Relaxed structures from a DFT study of these cases:
- dicarbonyl(methylcyclopentadienyl)(nitrosyl)molybdenum adsorbed on a full inhibitor layer of acetic acid (bound by AcOH + NH2* → C2H3O2* + NH3; 4.3 per nm²) on amorphous Si3N4 with 4.3 NH2 and 4.3 NH per nm²
- the reaction [C2H3O2]* + Mo(MeCp)(CO)2(NO) → [C2H3O2]Mo(MeCp)(CO)(NO)* + CO (Mo(MeCp)(CO)2(NO) = dicarbonyl(methylcyclopentadienyl)(nitrosyl)molybdenum) at a full inhibitor layer of acetic acid (bound by AcOH + NH2* → C2H3O2* + NH3; 4.3 per nm²) on amorphous Si3N4 with 4.3 NH2 and 4.3 NH per nm²
- the reaction Mo(MeCp)(CO)2(NO) → Mo(MeCp)(CO)(NO)* + CO (Mo(MeCp)(CO)2(NO) = dicarbonyl(methylcyclopentadienyl)(nitrosyl)molybdenum) at a full inhibitor layer of acetic acid (bound by AcOH + NH2* → C2H3O2* + NH3; 4.3 per nm²) on amorphous Si3N4 with 4.3 NH2 and 4.3 NH per nm²
- the reaction N-H* + Mo(MeCp)(CO)2(NO) → N-Mo(CO)2(NO)* + MeCpH (Mo(MeCp)(CO)2(NO) = dicarbonyl(methylcyclopentadienyl)(nitrosyl)molybdenum) at a full inhibitor layer of acetic acid (bound by AcOH + NH2* → C2H3O2* + NH3; 4.3 per nm²) on amorphous Si3N4 with 4.3 NH2 and 4.3 NH per nm²
- dicarbonyl(methylcyclopentadienyl)(nitrosyl)molybdenum adsorbed on a full inhibitor layer of acetic acid (bound by AcOH + NH2* → C2H3O2* + NH3; 4.3 per nm²), less one molecule per cell, on amorphous Si3N4 with 4.3 NH2 and 4.3 NH per nm²
- the reaction [C2H3O2]* + Mo(MeCp)(CO)2(NO) → [C2H3O2]Mo(MeCp)(CO)(NO)* + CO (Mo(MeCp)(CO)2(NO) = dicarbonyl(methylcyclopentadienyl)(nitrosyl)molybdenum) at a full inhibitor layer of acetic acid (bound by AcOH + NH2* → C2H3O2* + NH3; 4.3 per nm²), less one molecule per cell, on amorphous Si3N4 with 4.3 NH2 and 4.3 NH per nm²
- the reaction Mo(MeCp)(CO)2(NO) → Mo(MeCp)(CO)(NO)* + CO (Mo(MeCp)(CO)2(NO) = dicarbonyl(methylcyclopentadienyl)(nitrosyl)molybdenum) at a full inhibitor layer of acetic acid (bound by AcOH + NH2* → C2H3O2* + NH3; 4.3 per nm²), less one molecule per cell, on amorphous Si3N4 with 4.3 NH2 and 4.3 NH per nm²
- the reaction N-H* + Mo(MeCp)(CO)2(NO) → N-Mo(CO)2(NO)* + MeCpH (Mo(MeCp)(CO)2(NO) = dicarbonyl(methylcyclopentadienyl)(nitrosyl)molybdenum) at a full inhibitor layer of acetic acid (bound by AcOH + NH2* → C2H3O2* + NH3; 4.3 per nm²), less one molecule per cell, on amorphous Si3N4 with 4.3 NH2 and 4.3 NH per nm²

They can include metastable forms and reference structures, such as a clean host or a free molecule. Learned potentials proposed many of the starting structures, and made any amorphous part.

A slab (C15H39MoN43O10Si31), relaxed in r2SCAN+rVV10 with the first 39 atoms held:
139
Lattice="10.7284 0 0 0.5929 10.8538 0 0 0 27.5" pbc="T T F"
H 2.188 4.547 6
H 5.754 2.33 6.18
H 10.494 4.261 6.169
H 3.997 7.335 6.398
H 6.981 8.052 6.417
H 3.483 2.948 6.589
H 6.258 10.457 6.727
H 5.228 4.859 6.786
Si 1.007 4.577 6.898
H 1.956 8.568 7.009
H 10.335 1.802 7.178
N 3.734 6.919 7.282
Si 5.192 1.868 7.478
N 3.711 2.662 7.536
N 8.811 6.255 7.483
H 2.967 10.382 7.474
N 5.474 0.144 7.553
H 8.732 0.884 7.605
H 11.187 8.916 7.608
N 0.959 6.191 7.706
Si 7.428 7.49 7.714
N 8.138 0.096 7.828
Si 4.791 5.75 7.882
Si 2.231 7.385 7.867
N 10.335 8.554 8.019
N 1.193 3.546 8.275
Si 10.277 6.88 8.401
N 3.258 10.443 8.433
Si 10.619 2.415 8.501
N 6.178 6.616 8.522
Si 6.697 0.455 8.707
N 6.376 2.136 8.839
Si 2.889 3.427 8.774
Si 9.291 9.658 8.783
Si 8.696 4.95 8.914
N 7.897 8.588 8.904
N 9.094 3.269 8.985
N 3.942 4.813 9.137
N 2.371 7.853 9.543
Si 2.249 0.792 9.62
N 0.53 1.138 9.575
Si 3.478 9.264 9.638
Si 7.485 3.035 9.847
N 9.799 5.962 9.786
N 7.273 4.746 9.888
N 3.084 2.255 9.983
N 4.972 8.641 10.021
Si 6.63 8.921 10.029
Si 6.422 6.203 10.212
N 7.113 10.528 10.34
N 9.659 10.483 10.32
Si 3.951 5.082 10.83
N 3.378 10.553 10.826
Si 10.505 0.286 10.927
Si 1.98 7.059 11.091
N 7.035 7.595 11.085
N 5.013 6.292 11.242
N 2.32 5.339 11.26
Si 10.041 5.745 11.449
N 7.74 2.478 11.476
Si 8.433 10.277 11.506
Si 3.678 2.448 11.593
N 4.688 3.78 11.617
Si 4.707 7.946 11.642
N 0.396 7.053 11.722
N 0.915 9.72 11.732
N 10.551 4.117 11.803
N 3.024 7.997 12.146
N 4.731 1.244 12.175
N 10.46 1.395 12.278
Si 9.4 2.811 12.322
Si 1.464 4.234 12.305
Si 4.34 10.71 12.284
Si 10.627 8.53 12.433
N 8.96 8.811 12.382
Si 6.439 1.676 12.496
N 2.236 2.697 12.536
N 8.746 6.009 12.528
Si 7.924 7.461 12.513
H 4.92 4.087 12.561
N 5.219 9.285 12.625
N 7.351 0.301 12.853
Si 2.135 9.35 12.882
Si 1.259 1.423 13.202
H 8.591 5.268 13.225
N 2.892 10.845 13.348
H 5.785 9.252 13.458
N 8.952 3.404 13.847
H 8.083 10.789 13.782
O 6.269 2.58 13.91
O 1.434 4.94 13.861
O 6.955 7.612 13.861
N 0.906 8.554 13.934
O 3.672 5.088 14.047
H 1.181 7.598 14.15
H 8.057 3.162 14.24
C 2.567 5.208 14.535
H 9.662 3.377 14.57
O 0.727 1.956 14.662
O 6.884 5.584 14.838
C 6.496 6.718 14.784
O 5.572 0.787 15.086
C 5.917 1.946 15.066
H 3.255 2.726 15.147
H 4.544 7.453 15.098
C 9.498 0.111 15.55
O 8.78 1.033 15.518
H 9.825 6.416 15.63
H 8.056 8.467 15.635
C 5.47 7.347 15.671
C 1.264 2.441 15.809
H 2.973 1.171 15.913
C 2.32 5.676 15.929
H 2.121 6.754 15.924
C 2.731 2.233 15.971
H 5.608 3.81 16.047
H 5.773 8.347 15.985
Mo 10.939 9.285 16.001
C 6.046 2.834 16.254
C 9.787 7.23 16.344
C 8.843 8.296 16.349
H 7.111 3.003 16.437
H 1.455 5.175 16.356
H 3.207 5.503 16.535
H 5.287 6.715 16.535
O 0.544 3.013 16.584
N 1.796 9.914 16.558
H 3.058 2.638 16.924
H 5.602 2.356 17.122
O 2.806 10.22 17.115
H 7.683 10.707 17.129
C 10.649 7.409 17.451
C 9.126 9.155 17.462
H 0.719 6.756 17.76
C 8.269 10.278 17.943
C 10.261 8.607 18.117
H 8.273 0.219 18.389
H 7.57 9.91 18.7
H 10.733 9.019 18.997

A slab (C8H32N42O8Si31), relaxed in r2SCAN+rVV10 with the first 39 atoms held:
121
Lattice="10.7284 0 0 0.5929 10.8538 0 0 0 25" pbc="T T F"
H 2.188 4.547 6
H 5.754 2.33 6.18
H 10.494 4.261 6.169
H 3.997 7.335 6.398
H 6.981 8.052 6.418
H 3.483 2.948 6.589
H 6.258 10.457 6.727
H 5.228 4.859 6.786
Si 1.007 4.577 6.898
H 1.956 8.568 7.009
H 10.335 1.802 7.179
N 3.734 6.919 7.282
Si 5.192 1.868 7.478
N 3.711 2.662 7.536
N 8.811 6.255 7.483
H 2.967 10.382 7.474
N 5.474 0.144 7.553
H 8.732 0.884 7.606
H 11.187 8.916 7.608
N 0.959 6.191 7.706
Si 7.428 7.49 7.714
N 8.138 0.096 7.828
Si 4.791 5.75 7.882
Si 2.231 7.385 7.867
N 10.335 8.554 8.019
N 1.193 3.546 8.275
Si 10.277 6.88 8.401
N 3.258 10.443 8.433
Si 10.619 2.415 8.501
N 6.178 6.616 8.522
Si 6.697 0.455 8.707
N 6.376 2.136 8.839
Si 2.889 3.427 8.774
Si 9.291 9.658 8.783
Si 8.696 4.95 8.914
N 7.897 8.588 8.904
N 9.094 3.269 8.985
N 3.942 4.813 9.137
N 2.371 7.853 9.543
Si 2.259 0.795 9.615
N 0.539 1.142 9.565
Si 3.481 9.26 9.633
Si 7.489 3.033 9.841
N 9.799 5.961 9.786
N 7.273 4.742 9.889
N 3.079 2.265 9.994
N 4.977 8.637 10.018
Si 6.636 8.918 10.034
Si 6.422 6.2 10.214
N 7.107 10.529 10.34
N 9.646 10.523 10.312
Si 3.935 5.09 10.83
N 3.409 10.557 10.808
Si 10.518 0.278 10.903
Si 1.967 7.07 11.102
N 7.041 7.589 11.085
N 5.012 6.29 11.241
N 2.307 5.343 11.276
N 7.747 2.469 11.473
Si 10.037 5.748 11.45
Si 8.43 10.314 11.505
Si 3.663 2.456 11.61
N 4.658 3.797 11.642
Si 4.701 7.943 11.633
N 0.954 9.695 11.623
N 11.11 7.061 11.735
N 10.53 4.104 11.796
N 3.032 7.999 12.143
N 4.739 1.256 12.168
N 10.472 1.375 12.272
Si 9.403 2.789 12.313
Si 1.442 4.234 12.315
Si 4.365 10.708 12.256
Si 10.64 8.568 12.426
N 8.96 8.843 12.358
Si 6.436 1.703 12.491
N 8.733 6.014 12.519
Si 7.94 7.485 12.506
N 2.224 2.703 12.566
H 4.887 4.109 12.584
N 5.256 9.285 12.602
Si 2.133 9.365 12.845
N 7.379 0.353 12.88
Si 1.264 1.397 13.193
H 8.598 5.323 13.26
N 2.926 10.845 13.309
H 5.689 9.195 13.509
H 7.881 10.691 13.741
O 1.3 4.953 13.849
O 6.219 2.668 13.869
N 8.978 3.309 13.87
O 7.008 7.626 13.893
N 0.863 8.785 13.877
O 3.501 5.173 14.219
H 8.105 3.099 14.32
H 9.72 3.506 14.525
C 2.35 5.329 14.581
H 0.967 8.063 14.574
O 0.787 1.807 14.721
C 6.734 6.775 14.913
C 5.657 2.123 14.98
O 5.432 0.935 15.073
O 7.326 5.744 15.098
H 4.713 7.338 15.14
H 4.667 3.874 15.624
C 5.614 7.3 15.756
H 2.967 0.401 15.933
C 1.495 1.912 15.877
C 1.978 5.974 15.882
H 2.445 6.959 15.941
C 5.372 3.142 16.027
H 0.9 6.05 16.004
H 5.837 8.316 16.089
H 1.928 10.654 16.204
H 6.283 3.697 16.26
C 2.016 0.621 16.426
O 1.631 2.984 16.408
H 5.443 6.645 16.606
H 2.382 5.364 16.69
H 4.963 2.662 16.912
H 2.184 0.727 17.495

A slab (C16H39MoN43O11Si31), relaxed in r2SCAN+rVV10 with the first 39 atoms held:
141
Lattice="10.7284 0 0 0.5929 10.8538 0 0 0 27.5" pbc="T T F"
H 2.188 4.547 6
H 5.754 2.33 6.18
H 10.494 4.261 6.169
H 3.997 7.335 6.398
H 6.981 8.052 6.417
H 3.483 2.948 6.589
H 6.258 10.457 6.727
H 5.228 4.859 6.786
Si 1.007 4.577 6.898
H 1.956 8.568 7.009
H 10.335 1.802 7.178
N 3.734 6.919 7.282
Si 5.192 1.868 7.478
N 3.711 2.662 7.536
N 8.811 6.255 7.483
H 2.967 10.382 7.474
N 5.474 0.144 7.553
H 8.732 0.884 7.605
H 11.187 8.916 7.608
N 0.959 6.191 7.706
Si 7.428 7.49 7.714
N 8.138 0.096 7.828
Si 4.791 5.75 7.882
Si 2.231 7.385 7.867
N 10.335 8.554 8.019
N 1.193 3.546 8.275
Si 10.277 6.88 8.401
N 3.258 10.443 8.433
Si 10.619 2.415 8.501
N 6.178 6.616 8.522
Si 6.697 0.455 8.707
N 6.376 2.136 8.839
Si 2.889 3.427 8.774
Si 9.291 9.658 8.783
Si 8.696 4.95 8.914
N 7.897 8.588 8.904
N 9.094 3.269 8.985
N 3.942 4.813 9.137
N 2.371 7.853 9.543
Si 2.254 0.795 9.613
N 0.535 1.142 9.565
Si 3.475 9.26 9.63
N 9.813 5.948 9.789
Si 7.497 3.031 9.86
N 7.274 4.742 9.89
N 3.066 2.269 10
N 4.972 8.64 10.011
Si 6.629 8.918 10.025
Si 6.42 6.196 10.211
N 7.102 10.527 10.336
N 9.638 10.525 10.313
Si 3.931 5.093 10.827
N 3.403 10.556 10.804
Si 10.508 0.284 10.901
Si 1.96 7.072 11.1
N 7.033 7.59 11.074
N 5.006 6.294 11.229
N 2.298 5.343 11.263
N 7.747 2.482 11.506
Si 10.042 5.742 11.461
Si 8.422 10.31 11.502
Si 3.674 2.463 11.605
N 4.666 3.802 11.631
Si 4.7 7.941 11.622
N 0.951 9.697 11.615
N 11.107 7.065 11.746
N 10.532 4.115 11.879
N 4.743 1.251 12.14
N 3.031 8.001 12.138
Si 4.377 10.704 12.237
N 10.479 1.374 12.28
Si 1.455 4.255 12.34
Si 10.636 8.574 12.433
N 8.953 8.84 12.361
Si 6.441 1.699 12.478
Si 9.413 2.799 12.465
N 8.722 6.011 12.503
Si 7.931 7.483 12.49
N 2.243 2.716 12.593
H 4.938 4.124 12.558
N 5.261 9.281 12.592
Si 2.135 9.367 12.833
N 7.368 0.345 12.88
Si 1.285 1.378 13.136
H 8.49 5.294 13.185
N 2.944 10.841 13.301
H 5.717 9.207 13.489
H 7.808 10.666 13.723
O 6.154 2.632 13.865
O 1.401 5.015 13.868
O 7.011 7.639 13.892
N 0.863 8.821 13.877
O 3.612 5.341 14.02
N 9.005 3.161 14.073
H 8.002 3.075 14.2
O 6.568 5.477 14.304
C 2.498 5.468 14.48
C 6.423 6.639 14.586
H 0.925 8.124 14.604
O 0.772 1.733 14.677
C 5.459 2.106 14.89
O 5.287 0.91 15.019
H 8.544 9.466 15.091
H 9.545 0.694 15.442
O 9.655 6.985 15.351
H 4.979 7.98 15.405
N 9.672 5.815 15.537
H 3.837 3.244 15.562
H 5.365 4.103 15.633
C 5.613 7.153 15.732
H 3.108 0.9 15.777
C 1.389 2.163 15.751
C 4.897 3.142 15.803
C 2.247 6.137 15.801
H 2.713 7.122 15.789
H 6.968 9.721 15.892
Mo 9.594 4.095 15.958
H 1.194 6.215 16.042
C 8.045 9.662 16.042
H 5.014 6.35 16.143
O 1.108 3.279 16.18
C 2.298 1.211 16.441
C 9.387 0.466 16.506
H 6.285 7.536 16.502
H 2.74 5.551 16.579
C 7.98 0.021 16.696
H 1.727 0.306 16.664
C 7.857 4.518 16.697
H 8.263 8.778 16.654
H 10.704 10.531 16.743
H 4.984 2.818 16.838
O 6.943 4.866 17.32
H 2.692 1.648 17.354
C 9.508 1.673 17.383
C 7.352 0.885 17.533
H 10.439 2.108 17.714
H 6.311 0.837 17.824
C 10.121 4.687 17.794
C 8.297 1.876 17.981
H 8.082 2.641 18.717
O 10.344 5.111 18.841

A slab (C10H31MoN43O11Si31), relaxed in r2SCAN+rVV10 with the first 39 atoms held:
127
Lattice="10.7284 0 0 0.5929 10.8538 0 0 0 27.5" pbc="T T F"
H 2.188 4.547 6
H 5.754 2.33 6.18
H 10.494 4.261 6.169
H 3.997 7.335 6.398
H 6.981 8.052 6.417
H 3.483 2.948 6.589
H 6.258 10.457 6.727
H 5.228 4.859 6.786
Si 1.007 4.577 6.898
H 1.956 8.568 7.009
H 10.335 1.802 7.178
N 3.734 6.919 7.282
Si 5.192 1.868 7.478
N 3.711 2.662 7.536
N 8.811 6.255 7.483
H 2.967 10.382 7.474
N 5.474 0.144 7.553
H 8.732 0.884 7.605
H 11.187 8.916 7.608
N 0.959 6.191 7.706
Si 7.428 7.49 7.714
N 8.138 0.096 7.828
Si 4.791 5.75 7.882
Si 2.231 7.385 7.867
N 10.335 8.554 8.019
N 1.193 3.546 8.275
Si 10.277 6.88 8.401
N 3.258 10.443 8.433
Si 10.619 2.415 8.501
N 6.178 6.616 8.522
Si 6.697 0.455 8.707
N 6.376 2.136 8.839
Si 2.889 3.427 8.774
Si 9.291 9.658 8.783
Si 8.696 4.95 8.914
N 7.897 8.588 8.904
N 9.094 3.269 8.985
N 3.942 4.813 9.137
N 2.371 7.853 9.543
Si 2.259 0.795 9.616
N 0.542 1.151 9.571
Si 3.476 9.26 9.635
N 9.808 5.953 9.786
Si 7.491 3.031 9.852
N 7.275 4.743 9.891
N 3.083 2.262 9.992
N 4.973 8.64 10.011
Si 6.629 8.924 10.025
Si 6.42 6.198 10.213
N 7.105 10.53 10.336
N 9.645 10.54 10.305
Si 3.942 5.081 10.829
N 3.405 10.556 10.815
Si 10.515 0.29 10.904
Si 1.974 7.065 11.098
N 7.008 7.602 11.092
N 5.008 6.286 11.231
N 2.313 5.338 11.28
N 7.746 2.463 11.483
Si 10.041 5.746 11.455
Si 8.432 10.316 11.494
Si 3.687 2.452 11.598
N 4.689 3.784 11.614
Si 4.722 7.939 11.627
N 0.955 9.696 11.598
N 0.391 7.053 11.739
N 10.544 4.118 11.852
N 3.041 7.997 12.132
N 4.745 1.244 12.165
N 10.485 1.375 12.295
Si 1.462 4.24 12.331
N 8.965 8.835 12.319
Si 4.369 10.705 12.261
Si 9.406 2.805 12.398
Si 10.64 8.568 12.403
Si 6.449 1.692 12.495
H 4.956 4.096 12.546
N 8.72 6.016 12.497
Si 7.935 7.492 12.497
N 2.247 2.709 12.563
N 5.245 9.281 12.615
Si 2.139 9.364 12.812
N 7.389 0.339 12.88
Si 1.295 1.406 13.166
H 8.488 5.279 13.164
N 2.917 10.844 13.318
H 5.755 9.22 13.483
H 7.875 10.673 13.738
N 0.868 8.791 13.847
O 6.169 2.626 13.881
O 1.402 4.946 13.911
O 7.057 7.69 13.912
N 8.984 3.27 13.955
O 3.63 5.208 13.971
H 8.038 3.018 14.211
C 2.544 5.425 14.454
H 0.942 8.065 14.544
O 6.703 5.567 14.566
O 0.892 1.955 14.714
C 6.633 6.748 14.788
C 5.564 2.039 14.946
O 5.5 0.836 15.072
N 9.708 5.946 15.441
O 9.613 7.127 15.392
H 0.882 10.19 15.478
H 2.985 7.152 15.57
H 3.895 3.054 15.681
Mo 9.874 4.179 15.655
C 2.381 6.252 15.693
C 0.306 1.414 15.771
H 5.381 4.015 15.761
H 5.392 8.161 15.804
C 4.967 3.02 15.899
H 1.35 6.504 15.919
C 6.102 7.367 16.042
C 0.696 0.057 16.201
H 2.374 10.805 16.162
O 10.213 2.093 16.38
H 2.798 5.699 16.537
H 6.933 7.836 16.575
H 5.645 6.609 16.671
C 8.35 4.309 16.831
H 5.094 2.662 16.919
H 0.896 10.712 17.193
C 10.947 4.568 17.305
O 7.457 4.444 17.55
O 0.809 4.805 18.264

A slab (C8H32N42O8Si31), relaxed in r2SCAN+rVV10 with the first 39 atoms held:
121
Lattice="10.7284 0 0 0.5929 10.8538 0 0 0 25" pbc="T T F"
H 2.188 4.547 6
H 5.754 2.33 6.18
H 10.494 4.261 6.169
H 3.997 7.335 6.398
H 6.981 8.052 6.418
H 3.483 2.948 6.589
H 6.258 10.457 6.727
H 5.228 4.859 6.786
Si 1.007 4.577 6.898
H 1.956 8.568 7.009
H 10.335 1.802 7.179
N 3.734 6.919 7.282
Si 5.192 1.868 7.478
N 3.711 2.662 7.536
N 8.811 6.255 7.483
H 2.967 10.382 7.474
N 5.474 0.144 7.553
H 8.732 0.884 7.606
H 11.187 8.916 7.608
N 0.959 6.191 7.706
Si 7.428 7.49 7.714
N 8.138 0.096 7.828
Si 4.791 5.75 7.882
Si 2.231 7.385 7.867
N 10.335 8.554 8.019
N 1.193 3.546 8.275
Si 10.277 6.88 8.401
N 3.258 10.443 8.433
Si 10.619 2.415 8.501
N 6.178 6.616 8.522
Si 6.697 0.455 8.707
N 6.376 2.136 8.839
Si 2.889 3.427 8.774
Si 9.291 9.658 8.783
Si 8.696 4.95 8.914
N 7.897 8.588 8.904
N 9.094 3.269 8.985
N 3.942 4.813 9.137
N 2.371 7.853 9.543
Si 2.26 0.795 9.617
N 0.539 1.142 9.568
Si 3.483 9.262 9.636
Si 7.491 3.034 9.837
N 9.797 5.962 9.787
N 7.271 4.742 9.883
N 3.085 2.262 9.991
N 4.978 8.637 10.028
Si 6.638 8.917 10.035
Si 6.419 6.197 10.212
N 7.106 10.528 10.34
N 9.645 10.517 10.317
Si 3.933 5.091 10.829
N 3.412 10.559 10.813
Si 10.519 0.272 10.907
Si 1.964 7.07 11.103
N 7.055 7.58 11.077
N 5.011 6.291 11.24
N 2.301 5.341 11.271
Si 10.038 5.739 11.445
N 7.756 2.482 11.467
Si 8.424 10.317 11.512
Si 3.673 2.451 11.608
N 4.661 3.796 11.63
Si 4.693 7.941 11.639
N 0.955 9.687 11.625
N 11.108 7.052 11.746
N 10.52 4.102 11.809
N 3.028 7.997 12.146
N 4.746 1.255 12.182
N 10.488 1.366 12.281
Si 9.398 2.758 12.323
Si 1.439 4.225 12.304
Si 4.374 10.707 12.263
Si 10.639 8.565 12.432
N 8.958 8.846 12.374
Si 6.447 1.728 12.508
N 2.223 2.701 12.546
N 8.717 5.995 12.504
Si 7.942 7.484 12.496
H 4.907 4.098 12.569
N 5.264 9.276 12.609
N 7.362 0.355 12.874
Si 2.133 9.364 12.85
Si 1.29 1.397 13.192
N 2.93 10.839 13.32
H 8.77 5.501 13.389
H 5.636 9.171 13.542
O 6.201 2.771 13.811
H 7.949 10.757 13.774
N 8.945 3.021 13.937
O 1.339 4.901 13.87
O 7 7.554 13.891
N 0.863 8.783 13.881
O 3.539 5.276 14.14
H 8.168 3.603 14.2
C 2.403 5.3 14.568
H 0.973 8.074 14.591
O 0.746 1.785 14.731
H 9.649 2.946 14.651
C 5.837 2.251 15.012
C 6.971 6.775 14.991
O 5.73 1.061 15.194
O 7.782 5.907 15.223
H 4.896 6.847 15.324
H 4.921 4.048 15.649
O 2.669 2.449 15.703
C 1.488 2.221 15.769
C 5.808 7.118 15.865
C 5.631 3.315 16.037
C 2.058 5.769 15.953
H 0.986 5.895 16.088
H 5.783 8.191 16.059
H 6.576 3.837 16.207
H 2.584 6.699 16.167
H 2.424 5.015 16.654
H 10.654 3.216 16.818
H 5.859 6.56 16.797
C 0.64 2.407 16.993
H 5.258 2.873 16.955
H 10.788 1.504 17.182
H 1.262 2.651 17.849

A slab (C16H39MoN43O11Si31), relaxed in r2SCAN+rVV10 with the first 39 atoms held:
141
Lattice="10.7284 0 0 0.5929 10.8538 0 0 0 27.5" pbc="T T F"
H 2.188 4.547 6
H 5.754 2.33 6.18
H 10.494 4.261 6.169
H 3.997 7.335 6.398
H 6.981 8.052 6.417
H 3.483 2.948 6.589
H 6.258 10.457 6.727
H 5.228 4.859 6.786
Si 1.007 4.577 6.898
H 1.956 8.568 7.009
H 10.335 1.802 7.178
N 3.734 6.919 7.282
Si 5.192 1.868 7.478
N 3.711 2.662 7.536
N 8.811 6.255 7.483
H 2.967 10.382 7.474
N 5.474 0.144 7.553
H 8.732 0.884 7.605
H 11.187 8.916 7.608
N 0.959 6.191 7.706
Si 7.428 7.49 7.714
N 8.138 0.096 7.828
Si 4.791 5.75 7.882
Si 2.231 7.385 7.867
N 10.335 8.554 8.019
N 1.193 3.546 8.275
Si 10.277 6.88 8.401
N 3.258 10.443 8.433
Si 10.619 2.415 8.501
N 6.178 6.616 8.522
Si 6.697 0.455 8.707
N 6.376 2.136 8.839
Si 2.889 3.427 8.774
Si 9.291 9.658 8.783
Si 8.696 4.95 8.914
N 7.897 8.588 8.904
N 9.094 3.269 8.985
N 3.942 4.813 9.137
N 2.371 7.853 9.543
Si 2.26 0.795 9.618
N 0.538 1.144 9.575
Si 3.483 9.261 9.635
Si 7.492 3.037 9.835
N 9.798 5.96 9.786
N 7.269 4.743 9.877
N 3.09 2.26 9.99
N 4.978 8.635 10.029
Si 6.637 8.915 10.036
Si 6.419 6.196 10.21
N 7.103 10.528 10.344
N 9.642 10.512 10.32
Si 3.931 5.089 10.83
N 3.418 10.559 10.811
Si 10.517 0.268 10.911
Si 1.962 7.067 11.103
N 7.059 7.577 11.072
N 5.01 6.289 11.239
N 2.296 5.336 11.268
Si 10.036 5.739 11.443
N 7.757 2.497 11.466
Si 8.419 10.308 11.516
Si 3.669 2.45 11.611
N 4.658 3.794 11.635
Si 4.69 7.937 11.641
N 0.959 9.68 11.618
N 11.107 7.05 11.747
N 10.511 4.103 11.818
N 3.026 7.991 12.147
N 4.749 1.257 12.192
N 10.479 1.353 12.297
Si 9.403 2.757 12.335
Si 1.435 4.224 12.309
Si 4.381 10.701 12.258
Si 10.64 8.563 12.431
N 8.959 8.845 12.384
Si 6.455 1.736 12.499
N 2.212 2.695 12.536
N 8.71 5.991 12.497
Si 7.938 7.483 12.495
H 4.882 4.101 12.58
N 5.268 9.269 12.608
Si 2.135 9.361 12.848
N 7.328 0.338 12.868
Si 1.293 1.391 13.2
N 2.937 10.832 13.315
H 8.816 5.569 13.415
H 5.604 9.163 13.556
H 7.542 0.048 13.808
O 6.161 2.763 13.815
O 1.338 4.907 13.869
O 6.998 7.53 13.889
N 0.859 8.799 13.877
N 8.949 2.955 13.961
O 3.54 5.267 14.104
H 8.44 3.759 14.294
C 2.411 5.318 14.549
H 0.934 8.14 14.637
H 9.579 2.596 14.664
O 0.786 1.768 14.752
C 6.996 6.714 14.968
C 6.208 2.428 15.094
O 7.854 5.888 15.18
H 8.44 9.214 15.24
H 4.941 6.501 15.305
O 6.618 1.315 15.439
O 2.772 2.447 15.572
H 5.067 4.146 15.555
C 1.591 2.263 15.73
C 5.798 6.946 15.823
C 2.088 5.838 15.918
H 5.606 8.013 15.926
H 10.675 10.533 15.873
C 5.78 3.482 16.038
C 4.683 10.373 15.996
H 1.017 5.937 16.082
H 2.589 6.795 16.071
C 8.757 9.465 16.244
H 6.662 4.053 16.346
H 2.501 5.137 16.648
C 9.928 10.19 16.574
H 10.871 3.401 16.789
H 5.923 6.472 16.794
O 3.906 10.549 16.794
H 5.356 3.013 16.925
C 0.817 2.56 16.97
H 0.177 1.716 17.228
Mo 7.501 0.685 17.319
C 8.058 9.155 17.434
H 7.138 8.599 17.516
N 8.115 2.287 17.828
H 1.488 2.798 17.79
C 9.932 10.344 17.998
O 8.596 3.305 18.219
C 5.947 0.851 18.474
C 8.785 9.699 18.546
H 10.701 10.828 18.584
O 5.094 0.852 19.264
C 8.495 9.462 19.991
H 7.422 9.444 20.184
H 8.911 8.503 20.312
H 8.933 10.244 20.611
